Relaxed structures from a DFT study of these cases:
- a regular Si-Si bond with added H and Cl near the interface of SiO2 on Si(001) (model 2)
- a regular Si-Si bond near the interface of SiO2 on Si(001) (model 2)

They can include metastable forms and reference structures, such as a clean host or a free molecule. Learned potentials proposed many of the starting structures, and made any amorphous part.

A periodic cell (ClH7O84Si167, charge +1, net moment 1 μB), relaxed in r2SCAN:
259
Lattice="12.1738 0 0 0 12.1738 0 0.0833 -0.0539 29.9199" pbc="T T T"
H 12.121 8.179 0.05
Si 9.067 6.965 0.211
Si 7.026 10.759 0.526
Si 4.102 5.251 0.66
O 7.846 7.945 0.66
Si 0.931 0.415 0.809
O 8.597 5.587 0.923
H 3.523 1.239 1.1
Si 10.059 3.018 1.081
O 3.839 6.799 1.05
Si 11.161 7.764 1.089
O 2.037 11.428 1.139
Si 4.908 1.768 1.207
Si 0.022 4.108 1.21
Si 10.904 11.653 1.247
Si 7.304 8.855 1.93
O 2.971 9.102 1.882
Si 6.139 0.06 2.2
Si 8.725 4.597 2.22
Si 1.125 2.341 2.288
Si 4.727 3.763 2.364
Si 3.526 7.652 2.406
Si 2.503 10.568 2.448
Si 9.91 1.158 2.47
Si 12.044 6.073 2.459
Si 10.983 9.665 2.456
Si 6.729 4.278 3.526
Si 5.576 8.004 3.494
Si 7.918 0.669 3.625
Si 9.02 9.198 3.611
Si 4.345 11.5 3.604
Si 2.946 3.007 3.671
Si 1.783 6.678 3.699
Si 10.26 5.463 3.813
Si 0.623 10.229 3.82
Si 11.636 1.818 3.863
Si 6.116 6.13 4.887
Si 3.664 1.164 4.966
Si 7.294 2.483 4.982
Si 2.377 4.838 5.041
Si 9.622 7.357 5.033
Si 4.924 9.715 5.004
Si 8.476 11.002 5.008
Si 10.957 3.659 5.148
Si 0.033 12.113 5.117
Si 1.203 8.433 5.156
Si 5.471 1.831 6.341
Si 4.275 5.479 6.295
Si 1.877 0.566 6.406
Si 9.098 3.037 6.418
Si 7.842 6.709 6.396
Si 11.482 7.893 6.422
Si 3.084 9.096 6.387
Si 6.688 10.362 6.395
Si 10.319 11.549 6.392
Si 0.601 4.273 6.476
Si 6.077 0.012 7.73
Si 4.862 3.66 7.707
Si 3.654 7.271 7.726
Si 9.725 1.198 7.757
Si 1.231 2.4 7.761
Si 8.485 4.877 7.755
Si 12.121 6.093 7.804
Si 7.263 8.535 7.762
Si 10.918 9.736 7.768
Si 2.461 10.918 7.757
Si 7.906 0.579 9.101
Si 11.57 1.784 9.118
Si 3.043 3.042 9.106
Si 6.671 4.246 9.11
Si 10.303 5.463 9.148
Si 1.808 6.72 9.107
Si 5.435 7.916 9.108
Si 9.095 9.126 9.119
Si 0.598 10.341 9.101
Si 4.264 11.573 9.103
Si 7.274 2.384 10.45
Si 2.406 4.878 10.445
Si 6.066 6.097 10.447
Si 3.638 1.202 10.476
Si 10.93 3.606 10.466
Si 9.709 7.32 10.482
Si 1.194 8.542 10.489
Si 4.837 9.752 10.465
Si 8.515 10.947 10.492
Si 12.184 12.138 10.508
Si 5.465 1.77 11.834
Si 9.101 2.954 11.803
Si 0.578 4.264 11.807
Si 4.242 5.475 11.79
Si 7.875 6.731 11.814
Si 3.004 9.201 11.843
Si 6.663 10.353 11.812
Si 1.838 0.586 11.884
Si 11.526 7.94 11.855
Si 10.36 11.51 11.876
Si 8.442 4.824 13.046
Si 4.863 3.628 13.128
Si 3.643 7.339 13.091
Si 9.719 1.146 13.217
Si 1.222 2.46 13.167
Si 12.082 6.08 13.159
Si 7.305 8.585 13.192
Si 6.019 12.106 13.232
Si 10.964 9.716 13.33
Si 2.425 10.961 13.348
Si 10.182 5.441 14.443
Si 1.789 6.749 14.381
Si 7.867 0.479 14.549
Si 11.575 1.855 14.51
Si 3.082 3.011 14.511
Si 6.681 4.236 14.471
Si 5.453 7.944 14.472
Si 9.08 9.201 14.68
Si 0.581 10.402 14.771
Si 4.277 11.495 14.751
Si 2.657 5.018 15.653
Si 9.139 7.097 15.743
Si 7.322 2.384 15.751
Si 10.708 3.619 15.805
Si 6.2 6.142 15.754
Si 1.396 8.459 15.942
Si 3.661 1.255 15.996
Si 12.122 0.18 16.07
Si 4.931 9.572 16.114
Si 8.48 10.998 16.159
O 7.679 6.646 16.375
O 11.762 4.25 16.913
H 10.095 7.152 16.938
Si 4.245 5.995 17.099
Si 5.588 1.959 17.179
Si 9.163 2.544 17.182
Si 11.96 7.322 17.249
Si 10.056 0.283 17.285
Si 1.155 4.365 17.263
Si 3.355 8.245 17.339
Si 1.856 0.696 17.404
Si 6.795 9.96 17.556
O 5.521 3.369 18.007
H 2.225 11.609 18.099
O 6.073 0.849 18.253
O 11.462 8.255 18.456
O 8.947 3.346 18.618
Si 1.79 2.691 18.692
Si 4.435 4.307 18.754
Cl 1.09 5.958 18.756
O 3.065 8.572 18.924
Si 6.046 11.612 19.033
O 3.233 3.286 19.19
O 9.898 10.168 19.211
O 8.957 7.798 19.325
Si 7.404 8.38 19.323
Si 10.471 11.667 19.446
O 6.342 7.144 19.487
Si 10.319 8.659 19.527
O 4.542 11.409 19.612
O 0.726 2.834 19.901
O 12.055 11.69 19.853
O 5.035 4.928 20.112
Si 8.915 3.186 20.236
O 7.079 11.694 20.28
Si 3.024 8.35 20.538
O 7.929 1.968 20.613
H 7.271 9.19 20.554
O 9.653 0.041 20.733
O 10.418 2.849 20.726
Si 5.487 6.383 20.657
O 2.322 0.013 20.784
O 11.054 8.622 20.947
O 8.344 4.483 21.027
O 4.152 7.259 20.977
O 1.525 7.942 20.997
Si 3.683 11.305 20.978
Si 8.121 0.441 21.098
Si 11.947 2.697 21.2
Si 0.75 12.067 21.187
O 3.345 9.753 21.251
O 0.139 1.25 21.82
O 11.794 6.348 21.787
Si 0.087 7.892 21.75
O 6.425 6.046 21.936
O 4.571 11.816 22.213
O 0.068 3.81 22.31
Si 7.408 4.804 22.332
O 0.675 10.9 22.27
H 7.908 0.281 22.536
O 6.599 3.459 22.756
Si 12.04 5.266 22.955
O 0.118 8.597 23.213
O 8.295 5.232 23.618
Si 12.238 10.184 23.573
O 1.209 5.738 23.694
Si 4.617 0.053 23.774
O 4.987 1.618 23.785
O 10.734 10.746 23.779
O 10.857 5.338 24.032
Si 6.152 2.673 24.108
O 3.159 11.935 24.414
Si 9.48 4.799 24.642
O 5.732 11.414 24.596
O 9.616 3.184 24.731
O 7.387 1.87 24.797
O 8.226 10.666 24.763
O 5.619 6.376 24.943
O 6.351 8.897 24.937
O 0.991 10.495 24.864
O 3.271 5.193 25.025
Si 9.751 11.104 25.02
O 5.557 3.768 25.122
O 9.71 0.547 25.222
Si 1.686 5.382 25.185
Si 6.745 10.411 25.335
Si 8.882 1.926 25.433
Si 4.78 5.114 25.512
Si 2.413 10.987 25.485
O 0.998 3.961 25.598
Si 6.077 7.619 25.87
O 3.346 9.719 25.859
O 9.251 5.454 26.104
O 1.297 6.609 26.174
O 10.328 10.179 26.211
O 2.928 2.446 26.584
O 7.413 7.25 26.699
O 0.465 1.546 26.806
Si 1.389 2.902 26.769
O 4.894 7.932 26.926
O 2.168 11.751 26.884
O 8.786 2.239 27.012
O 6.676 10.561 26.965
O 4.762 5.197 27.127
H 3.638 2.674 27.195
Si 8.304 6.036 27.281
Si 3.752 9.008 27.268
O 12.033 8.497 27.479
Si 1.11 7.428 27.565
Si 11.142 9.869 27.562
Si 0.916 0.226 27.666
O 7.33 4.831 27.778
O 12.022 11.202 27.848
O 2.444 8.298 27.896
O 5.447 2.941 28.079
O 1.126 3.693 28.139
Si 5.793 4.531 28.163
O 5.505 0.313 28.251
O 4.42 10.072 28.306
Si 5.834 10.886 28.342
O 9.288 0.153 28.478
Si 8.885 1.723 28.524
O 9.169 6.618 28.525
O 0.939 6.284 28.718
O 10.012 9.785 28.748
Si 5.871 1.689 29.032
O 1.277 0.747 29.161
O 7.466 1.823 29.288
Si 1.316 4.791 29.286
O 9.886 2.648 29.391
O 5.503 5.138 29.625
Si 9.396 11.094 29.566
O 2.89 4.71 29.731

A periodic cell (ClH7O84Si167, charge +1, net moment 1 μB), relaxed in r2SCAN:
259
Lattice="12.1738 0 0 0 12.1738 0 0.0833 -0.0539 29.9199" pbc="T T T"
H 12.128 8.177 0.061
Si 9.069 6.94 0.184
Si 7.026 10.746 0.521
Si 4.108 5.231 0.648
O 7.852 7.921 0.649
Si 0.927 0.403 0.819
O 8.606 5.562 0.903
H 3.525 1.222 1.08
Si 10.069 3 1.092
O 3.834 6.775 1.051
Si 11.157 7.745 1.08
O 2.027 11.407 1.144
Si 4.909 1.751 1.195
Si 0.032 4.089 1.217
Si 10.898 11.638 1.25
Si 7.305 8.832 1.914
O 2.961 9.076 1.89
Si 6.135 0.04 2.196
Si 8.725 4.581 2.211
Si 1.125 2.321 2.302
Si 4.726 3.741 2.357
Si 3.522 7.626 2.405
Si 2.495 10.545 2.449
Si 9.904 1.136 2.479
Si 12.041 6.055 2.458
Si 10.971 9.642 2.451
Si 6.727 4.251 3.518
Si 5.576 7.976 3.496
Si 7.911 0.644 3.63
Si 9.01 9.171 3.614
Si 4.343 11.477 3.604
Si 2.952 2.982 3.673
Si 1.776 6.648 3.704
Si 10.256 5.44 3.812
Si 0.61 10.203 3.824
Si 11.631 1.797 3.871
Si 6.109 6.097 4.884
Si 3.662 1.135 4.97
Si 7.287 2.458 4.985
Si 2.375 4.807 5.045
Si 9.614 7.327 5.031
Si 4.918 9.685 5.001
Si 8.466 10.972 5.01
Si 0.023 12.083 5.123
Si 10.95 3.636 5.153
Si 1.198 8.403 5.155
Si 5.467 1.803 6.347
Si 4.267 5.448 6.304
Si 1.873 0.539 6.409
Si 9.089 3.01 6.421
Si 7.829 6.674 6.397
Si 11.471 7.861 6.424
Si 3.077 9.063 6.392
Si 6.681 10.333 6.4
Si 10.312 11.518 6.4
Si 0.595 4.242 6.481
Si 4.849 3.625 7.716
Si 3.648 7.235 7.736
Si 6.072 12.153 7.737
Si 9.72 1.17 7.76
Si 1.226 2.366 7.768
Si 8.475 4.846 7.76
Si 12.119 6.061 7.806
Si 7.246 8.494 7.758
Si 10.907 9.697 7.769
Si 2.448 10.881 7.758
Si 7.905 0.551 9.106
Si 11.565 1.75 9.125
Si 3.031 3.004 9.123
Si 6.653 4.22 9.117
Si 10.293 5.429 9.149
Si 1.796 6.688 9.118
Si 5.424 7.885 9.125
Si 9.076 9.08 9.111
Si 0.589 10.301 9.105
Si 4.257 11.536 9.102
Si 7.269 2.361 10.45
Si 3.628 1.148 10.482
Si 10.931 3.575 10.471
Si 2.394 4.845 10.459
Si 6.057 6.065 10.467
Si 9.702 7.279 10.48
Si 1.178 8.501 10.504
Si 4.82 9.718 10.481
Si 8.5 10.896 10.476
Si 12.168 12.09 10.511
Si 5.458 1.74 11.829
Si 9.093 2.934 11.807
Si 0.565 4.239 11.831
Si 4.217 5.457 11.811
Si 7.872 6.694 11.826
Si 6.653 10.336 11.811
Si 1.831 0.512 11.889
Si 11.507 7.897 11.863
Si 2.985 9.165 11.861
Si 10.342 11.43 11.86
Si 1.231 2.398 13.136
Si 4.86 3.597 13.115
Si 8.484 4.807 13.082
Si 3.601 7.309 13.135
Si 9.674 1.067 13.161
Si 12.059 6.056 13.195
Si 7.298 8.56 13.175
Si 6.012 12.089 13.241
Si 10.943 9.652 13.351
Si 2.392 10.886 13.395
Si 11.562 1.694 14.387
Si 1.747 6.72 14.449
Si 5.444 7.937 14.447
Si 3.078 2.983 14.494
Si 6.68 4.213 14.45
Si 10.201 5.407 14.534
Si 7.853 0.476 14.576
Si 9.055 9.126 14.681
Si 0.557 10.263 14.843
Si 4.268 11.476 14.751
Si 10.906 3.479 15.69
Si 2.532 4.926 15.672
Si 6.162 6.116 15.71
Si 7.394 2.424 15.785
Si 9.132 7.067 15.864
Si 12.13 0.099 16.004
Si 3.686 1.249 15.982
Si 1.335 8.334 16.141
Si 4.955 9.565 16.092
Si 8.491 10.958 16.15
O 7.619 6.591 16.362
Si 0.568 4.304 16.816
Si 4.181 5.998 17.026
H 9.844 7.3 17.122
Si 10.094 0.25 17.235
Si 5.618 1.979 17.19
Si 9.319 2.547 17.161
O 11.848 5.665 17.198
Si 1.794 0.825 17.323
Si 3.398 8.285 17.341
Si 6.79 9.943 17.55
Si 0.247 7.037 17.825
O 5.431 3.332 18.079
O 6.185 0.85 18.204
H 2.165 11.849 18.187
Si 1.489 2.917 18.455
O 9.106 3.314 18.615
Si 4.303 4.345 18.659
O 11.314 7.663 18.78
O 2.98 3.427 18.894
O 3.186 8.704 18.928
O 10.293 10.053 18.924
Si 6.071 11.624 18.996
Cl 1.624 6.129 19.129
Si 10.607 11.59 19.347
Si 7.25 8.402 19.407
O 6.293 7.069 19.471
O 8.83 8 19.614
Si 10.328 8.607 19.624
O 4.567 11.539 19.593
O 0.548 2.919 19.768
O 12.151 11.766 19.849
O 4.802 4.941 20.077
Si 8.933 3.138 20.224
O 7.106 11.623 20.245
O 7.995 1.863 20.518
Si 3.068 8.466 20.544
Si 5.382 6.347 20.631
H 6.851 9.191 20.592
O 9.686 12.005 20.617
O 2.387 0.075 20.823
O 10.37 2.838 20.888
Si 8.199 0.342 21.023
O 8.259 4.422 20.952
O 4.119 7.306 21.003
O 1.535 8.243 21.034
Si 3.76 11.395 20.986
O 11.034 8.806 21.057
Si 0.814 -0.018 21.196
Si 11.95 2.779 21.172
O 3.5 9.835 21.268
O 0.235 1.364 21.802
O 11.863 6.508 21.788
Si 0.112 8.065 21.788
O 6.325 5.95 21.894
O 0.137 3.947 22.205
O 4.647 11.92 22.221
Si 7.355 4.747 22.275
O 0.695 11.018 22.312
H 8.033 0.217 22.471
O 6.59 3.386 22.73
Si 12.057 5.368 22.907
O 0.152 8.704 23.28
O 8.258 5.201 23.547
Si 0.075 10.293 23.602
O 1.191 5.8 23.727
Si 4.633 0.087 23.797
O 10.734 10.829 23.786
O 4.956 1.655 23.895
O 10.819 5.369 23.93
Si 6.159 2.684 24.128
O 3.173 11.931 24.41
Si 9.461 4.819 24.572
O 5.744 11.445 24.624
O 9.623 3.21 24.725
O 7.394 1.886 24.822
O 8.238 10.691 24.786
O 5.582 6.425 24.936
O 6.35 8.925 24.94
O 0.967 10.603 24.921
O 3.266 5.167 25.016
Si 9.759 11.141 25.037
O 5.615 3.832 25.113
Si 1.685 5.387 25.191
O 9.716 0.578 25.264
Si 6.755 10.433 25.346
Si 8.892 1.96 25.444
Si 4.778 5.141 25.501
Si 2.419 11.026 25.509
O 0.981 3.968 25.592
Si 6.063 7.65 25.87
O 3.315 9.731 25.881
O 9.226 5.493 26.032
O 1.329 6.598 26.214
O 10.35 10.198 26.211
O 2.918 2.47 26.592
O 7.398 7.267 26.697
O 0.462 1.551 26.816
Si 1.375 2.913 26.765
O 4.892 7.961 26.94
O 2.21 11.795 26.915
O 8.806 2.279 27.026
O 6.686 10.559 26.98
O 4.759 5.213 27.12
H 3.625 2.697 27.204
Si 8.301 6.046 27.24
Si 3.742 9.026 27.285
O 12.043 8.496 27.488
Si 1.122 7.43 27.589
Si 11.162 9.875 27.558
Si 0.93 0.238 27.678
O 7.333 4.839 27.751
O 2.449 8.306 27.933
O 12.052 11.199 27.86
O 5.453 2.948 28.069
O 1.1 3.707 28.133
Si 5.798 4.54 28.143
O 5.524 0.321 28.249
O 4.415 10.094 28.318
Si 5.836 10.893 28.343
O 9.284 0.157 28.476
Si 8.894 1.732 28.525
O 9.172 6.603 28.497
O 10.024 9.79 28.741
O 0.945 6.291 28.751
Si 5.882 1.7 29.023
O 1.272 0.76 29.18
O 7.475 1.84 29.291
Si 1.317 4.787 29.29
O 9.907 2.633 29.405
O 5.509 5.133 29.615
Si 9.397 11.092 29.555
O 2.894 4.687 29.723

A periodic cell (ClH7O84Si167, charge +2), relaxed in r2SCAN:
259
Lattice="12.1738 0 0 0 12.1738 0 0.0833 -0.0539 29.9199" pbc="T T T"
H 12.126 8.174 0.059
Si 9.071 6.961 0.223
Si 7.027 10.754 0.527
Si 4.104 5.245 0.667
O 7.85 7.942 0.667
Si 0.936 0.407 0.806
O 8.599 5.586 0.939
H 3.528 1.23 1.11
Si 10.065 3.011 1.087
O 3.839 6.792 1.057
Si 11.166 7.759 1.096
O 2.042 11.422 1.143
Si 4.912 1.763 1.211
Si 0.027 4.103 1.215
Si 10.908 11.646 1.246
Si 7.307 8.852 1.933
O 2.975 9.096 1.891
Si 6.146 0.055 2.203
Si 8.729 4.588 2.227
Si 1.13 2.333 2.288
Si 4.73 3.755 2.37
Si 3.529 7.645 2.411
Si 9.919 1.149 2.476
Si 12.048 6.066 2.466
Si 10.988 9.661 2.46
Si 2.508 10.563 2.451
Si 6.732 4.267 3.53
Si 5.58 7.995 3.496
Si 7.925 0.66 3.627
Si 9.025 9.19 3.614
Si 4.352 11.493 3.605
Si 2.95 2.998 3.674
Si 1.786 6.671 3.704
Si 10.266 5.453 3.82
Si 0.627 10.223 3.823
Si 11.646 1.809 3.867
Si 6.12 6.121 4.887
Si 3.67 1.155 4.968
Si 7.301 2.472 4.985
Si 2.381 4.829 5.044
Si 9.628 7.349 5.036
Si 4.929 9.706 5.005
Si 8.483 10.993 5.01
Si 0.042 12.103 5.125
Si 10.964 3.648 5.152
Si 1.207 8.427 5.159
Si 5.478 1.82 6.341
Si 4.28 5.471 6.295
Si 1.889 0.555 6.413
Si 9.104 3.025 6.42
Si 7.846 6.698 6.396
Si 11.488 7.884 6.425
Si 3.088 9.089 6.387
Si 6.694 10.35 6.393
Si 10.326 11.538 6.394
Si 0.608 4.263 6.479
Si 6.081 -0.002 7.728
Si 4.868 3.65 7.702
Si 3.657 7.264 7.723
Si 9.729 1.184 7.76
Si 1.239 2.39 7.763
Si 8.491 4.866 7.754
Si 12.128 6.083 7.807
Si 7.268 8.523 7.76
Si 10.926 9.728 7.771
Si 2.474 10.906 7.766
Si 7.908 0.559 9.099
Si 11.576 1.771 9.115
Si 3.054 3.03 9.105
Si 6.677 4.234 9.106
Si 10.309 5.451 9.147
Si 1.816 6.709 9.108
Si 5.437 7.911 9.104
Si 9.101 9.112 9.116
Si 0.608 10.332 9.105
Si 4.281 11.56 9.116
Si 7.268 2.365 10.441
Si 2.419 4.867 10.442
Si 6.062 6.09 10.434
Si 3.649 1.194 10.48
Si 10.932 3.591 10.462
Si 9.72 7.309 10.479
Si 1.208 8.533 10.491
Si 4.858 9.737 10.483
Si 8.521 10.928 10.493
Si 12.195 12.131 10.511
Si 5.471 1.758 11.845
Si 9.099 2.918 11.786
Si 0.59 4.24 11.793
Si 4.253 5.463 11.792
Si 7.872 6.723 11.793
Si 3.018 9.195 11.85
Si 6.688 10.342 11.842
Si 1.849 0.583 11.888
Si 11.539 7.929 11.853
Si 10.364 11.497 11.866
Si 8.385 4.792 12.993
Si 4.86 3.617 13.14
Si 12.105 6.059 13.137
Si 3.665 7.332 13.091
Si 9.708 1.118 13.213
Si 1.224 2.452 13.177
Si 7.332 8.549 13.225
Si 10.998 9.715 13.325
Si 2.441 10.963 13.348
Si 6.026 12.1 13.254
Si 10.171 5.356 14.332
Si 1.811 6.716 14.372
Si 11.567 1.812 14.491
Si 3.08 3.005 14.532
Si 6.679 4.218 14.487
Si 5.467 7.937 14.499
Si 7.869 0.476 14.574
Si 9.135 9.249 14.716
Si 0.6 10.414 14.771
Si 4.276 11.499 14.766
Si 9.136 7.056 15.532
Si 10.687 3.579 15.748
Si 2.73 5.038 15.671
Si 7.337 2.385 15.786
Si 6.23 6.133 15.772
Si 1.445 8.455 15.901
Si 3.66 1.257 16.017
Si 12.117 0.177 16.093
Si 4.942 9.584 16.124
Si 8.475 11.009 16.208
O 7.771 6.638 16.321
O 11.804 4.359 16.682
H 10.761 6.769 16.671
Si 4.292 6.016 17.139
Si 5.585 1.958 17.202
Si 9.187 2.552 17.217
Si 1.143 4.42 17.2
Si 11.949 7.58 17.214
Si 10.064 0.274 17.335
Si 3.378 8.255 17.348
Si 1.834 0.762 17.422
Si 6.786 9.959 17.583
O 5.481 3.351 18.052
O 11.291 8.62 18.219
H 2.187 11.705 18.173
O 6.085 0.836 18.251
O 8.998 3.393 18.631
Cl 0.728 6.137 18.624
Si 1.717 2.778 18.709
Si 4.425 4.324 18.79
O 3.047 8.567 18.924
Si 6.049 11.616 19.061
O 3.159 3.377 19.198
O 8.959 7.802 19.238
Si 7.397 8.358 19.316
O 9.729 10.238 19.438
O 6.361 7.103 19.479
Si 10.264 8.737 19.48
Si 10.416 11.707 19.533
O 4.539 11.413 19.619
O 0.647 2.917 19.904
O 12.01 11.675 19.885
O 5.029 4.925 20.15
Si 8.897 3.233 20.254
O 7.082 11.72 20.304
Si 3.035 8.351 20.545
O 7.871 2.029 20.567
H 7.28 9.147 20.561
Si 5.502 6.382 20.678
O 2.306 0.018 20.767
O 9.637 0.182 20.79
O 10.379 2.891 20.799
O 11.135 8.523 20.789
O 8.32 4.53 21.031
O 4.185 7.285 20.971
O 1.559 7.884 21.003
Si 3.669 11.315 20.983
Si 8.08 0.524 21.12
Si 11.916 2.721 21.239
O 3.322 9.763 21.246
Si 0.741 12.07 21.194
Si 0.102 7.847 21.717
O 0.139 1.264 21.804
O 11.801 6.309 21.787
O 6.422 6.065 21.967
O 4.555 11.827 22.213
O 0.681 10.909 22.279
O 0.074 3.794 22.371
Si 7.405 4.82 22.362
H 7.843 0.397 22.555
O 6.605 3.467 22.774
Si 12.045 5.262 22.991
O 0.073 8.595 23.152
O 8.301 5.244 23.637
Si 12.23 10.171 23.565
O 1.212 5.756 23.713
Si 4.611 0.053 23.782
O 4.991 1.615 23.791
O 10.731 10.742 23.776
Si 6.154 2.672 24.124
O 10.856 5.354 24.056
O 3.151 11.923 24.412
O 5.729 11.405 24.589
O 9.619 3.185 24.733
Si 9.483 4.801 24.663
O 7.39 1.869 24.807
O 8.225 10.671 24.759
O 6.358 8.892 24.943
O 0.997 10.446 24.852
O 3.279 5.196 25.028
O 5.631 6.371 24.956
Si 9.751 11.102 25.023
O 5.557 3.764 25.137
O 9.716 0.546 25.22
Si 1.696 5.387 25.202
Si 6.745 10.409 25.335
Si 8.888 1.925 25.439
Si 4.785 5.115 25.526
Si 2.409 10.966 25.482
O 1.005 3.965 25.604
Si 6.085 7.617 25.882
O 3.352 9.71 25.862
O 9.254 5.447 26.125
O 1.308 6.613 26.189
O 10.33 10.173 26.208
O 2.928 2.438 26.591
O 7.421 7.251 26.712
O 0.463 1.547 26.808
Si 1.391 2.9 26.774
O 4.9 7.93 26.936
O 2.151 11.736 26.872
O 8.798 2.238 27.017
O 6.678 10.565 26.964
O 4.76 5.197 27.14
H 3.639 2.671 27.199
Si 8.306 6.035 27.297
Si 3.757 9.005 27.276
O 12.037 8.498 27.487
Si 1.115 7.431 27.58
Si 11.14 9.866 27.565
Si 0.91 0.223 27.664
O 7.33 4.83 27.79
O 2.449 8.301 27.91
O 12.01 11.206 27.852
O 5.445 2.94 28.086
O 1.128 3.692 28.143
Si 5.793 4.53 28.174
O 5.51 0.313 28.255
O 4.423 10.074 28.308
Si 5.837 10.887 28.342
O 9.285 0.148 28.482
Si 8.888 1.72 28.53
O 9.175 6.611 28.539
O 0.944 6.285 28.73
O 10.008 9.78 28.749
Si 5.875 1.689 29.036
O 1.283 0.738 29.159
O 7.469 1.827 29.291
Si 1.319 4.789 29.291
O 9.894 2.639 29.4
O 5.506 5.133 29.637
Si 9.395 11.089 29.567
O 2.892 4.702 29.741
